Relaxed structures: P-3m1 MgBr2(0001) on P42/mnm MgH2(110)

8 cells of MgBr2(0001) on 5 of MgH2(110), with [1-100] along [1-10]; the film is strained by −2.3% and −4.6% in the plane and +2.8% along its normal. The learned potential PET-MAD placed the film on the substrate, for up to three pairs of terminations. DFT then relaxed up to 6 Å on each side of the interface, with the rest of the substrate held and the rest of the film rigid, and the same atoms of each slab alone.

The interface (48 Br, 120 H and 84 Mg atoms), relaxed in r2SCAN+rVV10:
252
Lattice="0 6.3181 0 -14.9384 0 0 0 0 50.4" pbc="T T F"
H -14.927 6.309 6.925
H -11.939 6.309 6.925
H -8.951 6.309 6.925
H -5.964 6.309 6.925
H -2.976 6.309 6.925
Mg -13.435 6.31 8.021
Mg -10.447 6.31 8.021
Mg -7.459 6.31 8.021
Mg -4.472 6.31 8.021
Mg -1.484 6.31 8.021
H -13.441 4.335 8.135
H -10.454 4.335 8.135
H -7.466 4.335 8.135
H -4.478 4.335 8.135
H -1.491 4.335 8.135
H -13.441 1.965 8.156
H -10.453 1.965 8.156
H -7.466 1.965 8.156
H -4.478 1.965 8.156
H -1.49 1.965 8.156
Mg -14.934 3.152 8.382
Mg -11.946 3.152 8.382
Mg -8.959 3.152 8.382
Mg -5.971 3.152 8.382
Mg -2.983 3.152 8.382
H -11.95 6.309 9.438
H -8.962 6.309 9.438
H -5.975 6.309 9.438
H -2.987 6.309 9.438
H 0.001 6.309 9.438
H -11.949 3.158 10.225
H -8.962 3.158 10.225
H -5.974 3.158 10.225
H -2.986 3.158 10.225
H 0.001 3.158 10.225
H -13.444 1.239 11.422
H -10.456 1.239 11.422
H -7.468 1.239 11.422
H -4.481 1.239 11.422
H -1.493 1.239 11.422
H -13.444 5.068 11.428
H -10.456 5.068 11.428
H -7.468 5.068 11.428
H -4.481 5.068 11.428
H -1.493 5.068 11.428
Mg -14.937 6.312 11.354
Mg -11.949 6.312 11.354
Mg -8.961 6.312 11.354
Mg -5.973 6.312 11.354
Mg -2.986 6.312 11.354
Mg -13.445 3.153 11.46
Mg -10.457 3.153 11.46
Mg -7.469 3.153 11.46
Mg -4.482 3.153 11.46
Mg -1.494 3.153 11.46
H -11.951 3.159 12.637
H -8.963 3.159 12.637
H -5.975 3.159 12.637
H -2.988 3.159 12.637
H 0 3.159 12.637
H -11.951 0 13.33
H -8.963 0 13.33
H -5.975 0 13.33
H -2.988 0 13.33
H 0 0 13.33
Mg -13.445 0 14.563
Mg -10.457 0 14.563
Mg -7.469 0 14.563
Mg -4.481 0 14.563
Mg -1.494 0 14.563
H -13.445 1.926 14.563
H -10.457 1.926 14.563
H -7.469 1.926 14.563
H -4.481 1.926 14.563
H -1.494 1.926 14.563
Mg -11.951 3.159 14.563
Mg -8.963 3.159 14.563
Mg -5.975 3.159 14.563
Mg -2.988 3.159 14.563
Mg 0 3.159 14.563
H -13.445 4.392 14.563
H -10.457 4.392 14.563
H -7.469 4.392 14.563
H -4.481 4.392 14.563
H -1.494 4.392 14.563
H -11.951 0 15.796
H -8.963 0 15.796
H -5.975 0 15.796
H -2.988 0 15.796
H 0 0 15.796
H -11.951 3.159 16.489
H -8.963 3.159 16.489
H -5.975 3.159 16.489
H -2.988 3.159 16.489
H 0 3.159 16.489
Mg -11.951 0 17.722
Mg -8.963 0 17.722
Mg -5.975 0 17.722
Mg -2.988 0 17.722
Mg 0 0 17.722
H -13.445 1.233 17.722
H -10.457 1.233 17.722
H -7.469 1.233 17.722
H -4.481 1.233 17.722
H -1.494 1.233 17.722
Mg -13.445 3.159 17.722
Mg -10.457 3.159 17.722
Mg -7.469 3.159 17.722
Mg -4.481 3.159 17.722
Mg -1.494 3.159 17.722
H -13.445 5.085 17.722
H -10.457 5.085 17.722
H -7.469 5.085 17.722
H -4.481 5.085 17.722
H -1.494 5.085 17.722
H -11.951 3.159 18.955
H -8.963 3.159 18.955
H -5.975 3.159 18.955
H -2.988 3.159 18.955
H 0 3.159 18.955
H -11.951 0 19.648
H -8.963 0 19.648
H -5.975 0 19.648
H -2.988 0 19.648
H 0 0 19.648
H -4.483 4.401 20.841
H -1.491 4.401 20.842
Mg -13.444 6.315 20.835
Mg -10.457 6.315 20.835
Mg -7.469 6.315 20.835
Mg -4.481 6.314 20.835
Mg -1.493 6.314 20.835
H -13.447 1.912 20.868
H -10.456 1.912 20.862
H -7.466 1.912 20.868
H -4.479 1.912 20.878
H -1.496 1.912 20.878
Mg -11.95 3.156 20.916
Mg -8.963 3.156 20.916
Mg -5.975 3.163 20.912
Mg -2.987 3.167 20.911
Mg 0.001 3.163 20.912
H -13.44 4.402 20.854
H -10.457 4.402 20.861
H -7.473 4.402 20.853
H -11.949 0.002 22.091
H -8.964 0.001 22.092
H -14.936 6.287 22.087
H -5.977 6.286 22.087
H -2.987 6.266 22.087
H -11.948 3.157 22.819
H -8.964 3.159 22.819
H -5.974 3.2 22.811
H -2.987 3.224 22.813
H 0.001 3.198 22.812
Mg -5.974 0.006 23.943
Mg -2.986 0.013 23.942
Mg 0.001 0.005 23.943
Mg -11.95 6.315 23.948
Mg -8.961 6.314 23.948
H -4.491 1.186 24.037
H -1.482 1.185 24.04
H -13.43 1.191 24.145
H -7.482 1.191 24.143
H -10.456 5.138 24.133
H -10.456 1.194 24.211
Mg -4.479 3.138 24.182
Mg -1.494 3.138 24.182
Mg -13.444 3.162 24.19
Mg -10.456 3.176 24.203
Mg -7.467 3.162 24.189
H -13.458 5.134 24.177
H -7.452 5.135 24.18
H -4.471 5.133 24.272
H -1.502 5.132 24.271
H -2.987 2.947 25.26
H -5.969 3.058 25.266
H -0.004 3.062 25.266
H -11.956 3.236 25.283
H -8.955 3.237 25.283
Br -12.32 1.426 27.698
Br -8.584 1.426 27.697
Br -4.849 1.439 27.694
Br -1.116 1.439 27.695
Br -14.177 4.632 27.725
Br -10.452 4.623 27.726
Br -6.726 4.632 27.725
Br -2.982 4.64 27.722
Mg -14.187 2.493 29.233
Mg -10.452 2.491 29.235
Mg -6.717 2.493 29.232
Mg -2.982 2.496 29.231
Mg -12.318 5.655 29.279
Mg -8.586 5.656 29.278
Mg -4.85 5.665 29.274
Mg -1.115 5.665 29.275
Br -14.187 0.394 30.812
Br -10.451 0.391 30.812
Br -6.716 0.394 30.811
Br -2.983 0.397 30.811
Br -12.319 3.526 30.791
Br -8.584 3.526 30.79
Br -4.85 3.534 30.785
Br -1.116 3.534 30.785
Br -12.318 1.403 34.092
Br -8.584 1.403 34.092
Br -4.849 1.403 34.092
Br -1.114 1.403 34.092
Br -14.185 4.562 34.092
Br -10.451 4.562 34.092
Br -6.716 4.562 34.092
Br -2.982 4.562 34.092
Mg -14.185 2.45 35.637
Mg -10.451 2.45 35.637
Mg -6.716 2.45 35.637
Mg -2.982 2.45 35.637
Mg -12.318 5.609 35.637
Mg -8.583 5.609 35.637
Mg -4.849 5.609 35.637
Mg -1.114 5.609 35.637
Br -14.185 0.337 37.18
Br -10.45 0.337 37.18
Br -6.716 0.337 37.18
Br -2.981 0.337 37.18
Br -12.318 3.496 37.18
Br -8.583 3.496 37.18
Br -4.848 3.496 37.18
Br -1.114 3.496 37.18
Br -12.319 1.378 40.489
Br -8.584 1.378 40.489
Br -4.85 1.378 40.489
Br -1.115 1.378 40.489
Br -14.186 4.537 40.489
Br -10.452 4.537 40.489
Br -6.717 4.537 40.489
Br -2.982 4.537 40.489
Mg -14.189 2.423 42.033
Mg -10.454 2.423 42.033
Mg -6.719 2.423 42.033
Mg -2.985 2.423 42.033
Mg -12.321 5.582 42.033
Mg -8.587 5.582 42.033
Mg -4.852 5.582 42.033
Mg -1.118 5.582 42.033
Br -14.186 0.308 43.586
Br -10.451 0.308 43.586
Br -6.716 0.308 43.586
Br -2.982 0.308 43.586
Br -12.318 3.467 43.586
Br -8.584 3.467 43.586
Br -4.849 3.467 43.586
Br -1.115 3.467 43.586

The strained slab of P-3m1 MgBr2(0001) alone (48 Br and 24 Mg atoms), relaxed in r2SCAN+rVV10:
72
Lattice="0 6.3181 0 -14.9384 0 0 0 0 30.24" pbc="T T F"
Br -12.319 1.437 7.177
Br -8.584 1.437 7.177
Br -4.85 1.437 7.178
Br -1.115 1.436 7.177
Br -14.186 4.595 7.177
Br -10.452 4.595 7.177
Br -6.718 4.596 7.178
Br -2.983 4.596 7.178
Mg -14.188 2.483 8.728
Mg -10.453 2.484 8.728
Mg -6.718 2.483 8.729
Mg -2.983 2.483 8.728
Mg -12.32 5.642 8.728
Mg -8.586 5.643 8.728
Mg -4.851 5.643 8.729
Mg -1.116 5.642 8.729
Br -14.186 0.366 10.271
Br -10.452 0.367 10.271
Br -6.718 0.366 10.273
Br -2.982 0.366 10.272
Br -12.319 3.524 10.271
Br -8.584 3.524 10.271
Br -4.849 3.524 10.271
Br -1.115 3.524 10.272
Br -12.314 1.402 13.57
Br -8.58 1.402 13.57
Br -4.845 1.402 13.57
Br -1.11 1.402 13.57
Br -14.181 4.561 13.57
Br -10.447 4.561 13.57
Br -6.712 4.561 13.57
Br -2.978 4.561 13.57
Mg -14.181 2.448 15.114
Mg -10.447 2.448 15.114
Mg -6.712 2.448 15.114
Mg -2.978 2.448 15.114
Mg -12.314 5.607 15.114
Mg -8.579 5.607 15.114
Mg -4.845 5.607 15.114
Mg -1.11 5.607 15.114
Br -14.181 0.336 16.658
Br -10.447 0.336 16.658
Br -6.712 0.336 16.658
Br -2.977 0.336 16.658
Br -12.314 3.495 16.658
Br -8.579 3.495 16.658
Br -4.845 3.495 16.658
Br -1.11 3.495 16.658
Br -12.315 1.377 19.967
Br -8.581 1.377 19.967
Br -4.846 1.377 19.967
Br -1.111 1.377 19.967
Br -14.182 4.536 19.967
Br -10.448 4.536 19.967
Br -6.713 4.536 19.967
Br -2.979 4.536 19.967
Mg -14.185 2.421 21.511
Mg -10.45 2.421 21.511
Mg -6.716 2.421 21.511
Mg -2.981 2.421 21.511
Mg -12.318 5.58 21.511
Mg -8.583 5.58 21.511
Mg -4.848 5.58 21.511
Mg -1.114 5.58 21.511
Br -14.182 0.307 23.063
Br -10.447 0.307 23.063
Br -6.713 0.307 23.063
Br -2.978 0.307 23.063
Br -12.315 3.466 23.063
Br -8.58 3.466 23.063
Br -4.845 3.466 23.063
Br -1.111 3.466 23.063
